Relaxed surfaces of Hg3BiSSe3Br (P63mc)

Miller indices refer to the conventional cell with roughly a = 7.9 Å, c = 9.2 Å. A slab's termination, or an adsorbate's site, needn't be the most stable one. Unless it was free, the lattice is the bulk crystal's, which may come from another functional.

A (0001) slab (4 Bi, 4 Br, 12 Hg, 4 S and 12 Se atoms), relaxed in r2SCAN+rVV10 with the first 18 atoms held:
36
Lattice="7.9404 0 0 -3.9702 6.8766 0 0 0 31.1137" pbc="T T F"
Se 1.856 1.071 11.759
Se 6.085 1.071 11.759
Se 3.97 4.734 11.759
Hg -1.883 3.497 12.804
Hg 1.883 3.497 12.804
Hg 0 6.759 12.804
Bi 0 0 13.412
S 0 4.584 14.014
Br 3.97 2.292 14.825
Se 0 2.143 16.288
Se -2.115 5.805 16.288
Se 2.115 5.805 16.288
Hg 3.97 0.118 17.333
Hg 2.087 3.379 17.333
Hg 5.853 3.379 17.333
Bi 0 0 17.941
S 3.97 2.292 18.543
Br 0 4.584 19.354
Se 0 2.145 7.193
Se -2.113 5.804 7.193
Se 2.113 5.804 7.193
Hg 3.97 0.036 8.302
Hg 2.016 3.421 8.302
Hg 5.925 3.421 8.302
Bi 0 0 8.828
S 3.97 2.292 9.345
Br 0 4.584 10.312
Se 1.884 1.088 20.769
Se 6.056 1.088 20.769
Se 3.97 4.701 20.769
Hg -1.899 3.488 21.96
Hg 1.899 3.488 21.96
Hg 0 6.777 21.96
Bi 0 0 22.311
S 0 4.584 23.153
Br 3.97 2.292 23.8

A (11-20) slab (6 Bi, 6 Br, 18 Hg, 6 S and 18 Se atoms), relaxed in r2SCAN+rVV10 with the first 26 atoms held:
54
Lattice="9.0584 0 0 0 13.7532 0 0 0 26.1663" pbc="T T F"
Hg 9.05 3.379 10.996
Se 8.006 5.805 10.968
Se 3.477 7.948 10.968
Hg 4.521 10.374 10.996
Se 3.477 1.071 11.228
Hg 4.521 3.497 11.2
Hg 9.05 10.256 11.2
Se 8.006 12.682 11.228
Bi 0.601 0 13.083
Bi 5.13 0 13.083
Se 8.006 2.143 13.083
Br 2.014 4.584 13.083
S 5.731 4.584 13.083
Hg 4.521 6.759 13.083
Hg 9.05 6.995 13.083
S 1.202 9.169 13.083
Br 6.543 9.169 13.083
Se 3.477 11.611 13.083
Se 3.477 1.071 14.939
Se 8.006 12.682 14.939
Hg 4.521 3.497 14.966
Hg 9.05 10.256 14.966
Hg 9.05 3.379 15.17
Se 8.006 5.805 15.198
Se 3.477 7.948 15.198
Hg 4.521 10.374 15.17
Se 8.012 6 7.022
Se 3.483 7.753 7.022
Hg 8.837 3.838 7.786
Hg 4.307 9.916 7.786
Br 6.573 1.327 8.156
Br 2.044 12.426 8.156
Se 3.807 4.485 8.938
Se 8.337 9.268 8.938
S 1.144 2.329 9.037
Bi 5.12 6.762 9.014
Bi 0.591 6.992 9.014
S 5.673 11.424 9.037
Hg 8.969 0.192 9.218
Hg 4.44 13.561 9.218
Hg 8.969 0.192 16.948
Hg 4.44 13.561 16.948
S 1.144 2.329 17.129
S 5.673 11.424 17.129
Se 3.807 4.485 17.228
Bi 5.12 6.762 17.152
Bi 0.591 6.992 17.152
Se 8.337 9.268 17.228
Br 6.573 1.327 18.011
Br 2.044 12.426 18.011
Hg 8.837 3.838 18.38
Hg 4.307 9.916 18.38
Se 8.012 6 19.144
Se 3.483 7.753 19.144

A (0001) slab (8 Bi, 8 Br, 24 Hg, 8 S and 24 Se atoms), relaxed in r2SCAN+rVV10 with the first 38 atoms held:
72
Lattice="7.9404 0 0 0 13.7532 0 0 0 32.5768" pbc="T T F"
Br 3.97 2.292 11.759
Br 0 9.169 11.759
Se 0 2.143 13.222
Se 2.115 5.805 13.222
Se 5.826 5.805 13.222
Se 3.97 9.019 13.222
Se 1.856 12.682 13.222
Se 6.085 12.682 13.222
Hg 3.97 0.118 14.267
Hg 2.087 3.379 14.267
Hg 5.853 3.379 14.267
Hg 0 6.995 14.267
Hg 1.883 10.256 14.267
Hg 6.057 10.256 14.267
Bi 0 0 14.875
Bi 3.97 6.877 14.875
S 3.97 2.292 15.477
S 0 9.169 15.477
Br 0 4.584 16.288
Br 3.97 11.461 16.288
Se 1.856 1.071 17.752
Se 6.085 1.071 17.752
Se 3.97 4.734 17.752
Se 2.115 7.948 17.752
Se 5.826 7.948 17.752
Se 0 11.611 17.752
Hg 1.883 3.497 18.796
Hg 6.057 3.497 18.796
Hg 0 6.759 18.796
Hg 2.087 10.374 18.796
Hg 5.853 10.374 18.796
Hg 3.97 13.635 18.796
Bi 0 0 19.405
Bi 3.97 6.877 19.405
S 0 4.584 20.006
S 3.97 11.461 20.006
Br 3.97 2.292 20.818
Br 0 9.169 20.818
Br 3.97 11.501 7.27
Se 1.865 1.115 8.55
Se 6.075 1.115 8.55
Se 2.087 7.955 8.543
Se 5.854 7.955 8.543
Se 0 11.59 8.465
Se 3.97 4.716 8.635
Hg 2.16 10.443 9.448
Hg 5.78 10.443 9.448
Hg 3.97 13.516 9.417
Hg 1.942 3.441 9.747
Hg 5.999 3.441 9.747
Hg 0 6.918 9.763
Bi 3.97 6.934 10.144
Bi 0 13.708 10.091
S 0 4.62 10.791
S 3.97 11.458 10.885
Se 0 2.189 22.313
Se 2.072 5.813 22.269
Se 5.868 5.813 22.269
Se 3.97 9.036 22.325
Se 1.891 12.66 22.371
Se 6.049 12.66 22.371
Hg 3.97 0.386 23.113
Hg 1.738 10.135 23.168
Hg 6.203 10.135 23.168
Hg 2.069 3.439 23.432
Hg 5.872 3.439 23.432
Hg 0 6.846 23.601
Bi 3.97 6.821 23.84
Bi 0 0.042 23.886
S 3.97 2.36 24.645
S 0 9.128 24.646
Br 0 4.644 25.428

A (10-13) slab (8 Bi, 8 Br, 24 Hg, 8 S and 24 Se atoms), relaxed in r2SCAN+rVV10 with the first 36 atoms held:
72
Lattice="7.9404 0 0 3.9702 22.531 0 0 0 28.8454" pbc="T T F"
Bi 3.97 13.822 11.939
Se 6.085 20.293 12.238
Se 9.796 20.293 12.238
Br 7.94 16.488 12.311
Hg 1.883 10.483 12.74
Hg 6.057 10.483 12.74
Hg 3.97 21.802 12.717
Br 3.97 4.174 12.772
Se 1.856 7.841 12.759
Se 6.085 7.841 12.759
S 7.94 1.749 12.951
Bi 7.94 21.939 13.321
S 7.94 11.965 13.411
Se 3.97 16.94 13.711
Se 7.94 4.899 14.052
Hg 3.97 7.172 14.194
Hg 6.057 18.492 14.17
Hg 9.823 18.492 14.17
Bi 7.94 7.525 14.704
Se 5.826 13.997 15.003
Se 10.055 13.997 15.003
Br 3.97 10.192 15.076
Se 2.115 1.545 15.524
Se 5.826 1.545 15.524
Hg 2.087 4.186 15.505
Hg 5.853 4.186 15.505
Hg 7.94 15.506 15.481
Br 3.97 20.408 15.537
S 7.94 17.983 15.715
Bi 3.97 15.642 16.086
S 3.97 5.668 16.176
Se 7.94 10.643 16.476
Se 7.94 21.133 16.816
Hg 5.853 12.196 16.935
Hg 10.028 12.196 16.935
Hg 7.94 0.876 16.958
Se 7.942 17.399 8.206
Se 6.051 21.281 8.173
Se 9.832 21.284 8.177
Hg 3.972 20.068 9.022
Bi 7.941 19.938 9.4
Hg 5.98 16.695 9.761
Hg 9.903 16.696 9.762
Se 5.826 14.049 9.997
Se 10.055 14.049 9.997
S 3.972 17.988 10.478
Se 3.97 0.792 10.769
Se 3.97 11.194 11.302
Hg 7.941 13.586 11.472
Hg 2.121 2.141 11.87
Hg 5.819 2.139 11.869
Bi 3.97 1.334 17.589
Br 7.94 3.94 17.73
Se 1.881 7.67 17.793
Se 6.06 7.67 17.793
Hg 3.97 9.261 18.136
Br 7.94 14.107 18.201
S 3.97 11.716 18.512
Hg 6.047 20.689 18.513
Hg 9.835 20.689 18.511
Bi 7.941 9.289 18.772
Se 3.971 4.321 19.029
S 3.97 21.813 18.991
Hg 1.951 5.921 19.847
Hg 5.991 5.922 19.846
Br 7.941 19.401 20.032
Se 2.094 1.225 20.347
Se 5.846 1.224 20.346
Hg 7.94 2.83 20.466
S 7.941 5.238 21.232
Br 3.97 7.429 21.213
Bi 3.971 2.846 21.268

A (11-23) slab (10 Bi, 10 Br, 30 Hg, 10 S and 30 Se atoms), relaxed in r2SCAN+rVV10 with the first 45 atoms held:
90
Lattice="13.7532 0 0 6.8766 14.9639 0 0 0 28.8389" pbc="T T F"
Hg 3.379 3.562 11.526
Hg 10.256 3.399 11.65
Hg 6.759 10.962 11.588
Se 14.825 8.853 11.88
Se 2.143 1.268 11.958
Br 11.461 6.284 11.995
Se 7.948 8.647 12.037
Bi 13.753 11.331 12.072
S 18.338 11.695 12.551
Hg 17.251 9.463 12.728
Hg 6.995 1.9 12.79
Hg 10.374 9.301 12.851
Se 19.559 14.755 13.082
Se 4.734 7.17 13.16
Br 9.169 12.186 13.197
Se 12.682 14.549 13.238
Bi 13.753 2.269 13.274
S 9.169 2.633 13.753
Hg 10.256 0.401 13.929
Hg 13.635 7.802 13.991
Hg 3.379 0.239 14.053
Se 7.948 5.693 14.283
Br 4.584 3.124 14.399
Se 14.825 5.487 14.44
Se 15.896 13.072 14.362
Bi 6.877 8.17 14.476
S 11.461 8.535 14.955
Hg 10.374 6.303 15.131
Hg 6.995 13.704 15.193
Hg 3.497 6.141 15.255
Se 12.682 11.595 15.485
Se 11.611 4.01 15.563
Br 16.045 9.026 15.6
Se 5.805 11.388 15.642
Bi 13.753 14.072 15.677
S 9.169 14.437 16.156
Hg 10.256 12.205 16.333
Hg 6.759 4.642 16.395
Hg 17.133 12.043 16.457
Se 14.825 2.533 16.687
Se 7.948 2.326 16.843
Se 9.019 9.912 16.765
Br 18.338 14.928 16.802
Bi 13.753 5.01 16.879
S 4.584 5.375 17.358
Se 0.978 0.632 7.309
Se 18.278 13.666 8.244
Hg 3.048 0.296 8.517
Se 6.016 6.634 8.612
Se 7.845 12.022 9.412
Se 9.222 4.41 9.497
Bi 20.4 14.524 9.503
Hg 3.902 6.339 9.742
Se 14.96 11.714 9.658
Hg 13.748 13.945 9.754
S 11.478 14.683 10.199
Hg 17.463 12.623 10.397
Hg 10.183 12.437 10.451
Se 5.794 3.044 10.669
Br 8.952 0.395 10.79
Se 12.688 2.726 10.795
Bi 7.201 5.433 10.776
Se 11.641 10.28 10.757
Hg 13.647 5.104 10.985
S 15.964 5.787 11.331
Hg 3.64 3.046 17.481
Hg 13.985 10.607 17.576
Hg 10.291 3.228 17.692
Se 4.578 0.691 17.921
Se 5.846 8.353 17.864
Bi 6.846 10.829 18.004
Se 12.744 8.308 18.086
Br 9.079 5.856 18.176
S 16.191 11.205 18.604
Hg 17.015 8.847 18.681
Hg 13.65 2.223 19.049
Hg 10.504 9.445 18.954
Bi 6.688 1.599 19.153
Se 16.043 6.525 19.158
Br 11.428 12.006 19.189
Se 14.713 14.127 19.163
Hg 9.984 0.375 19.284
S 11.327 2.303 19.827
Hg 7.006 8.233 20.255
Br 2.033 2.807 20.389
Bi 14.007 7.605 20.389
Se 12.675 5.274 20.541
Hg 10.602 6.613 20.563
S 9.275 8.568 21.044
Br 4.831 8.854 21.522
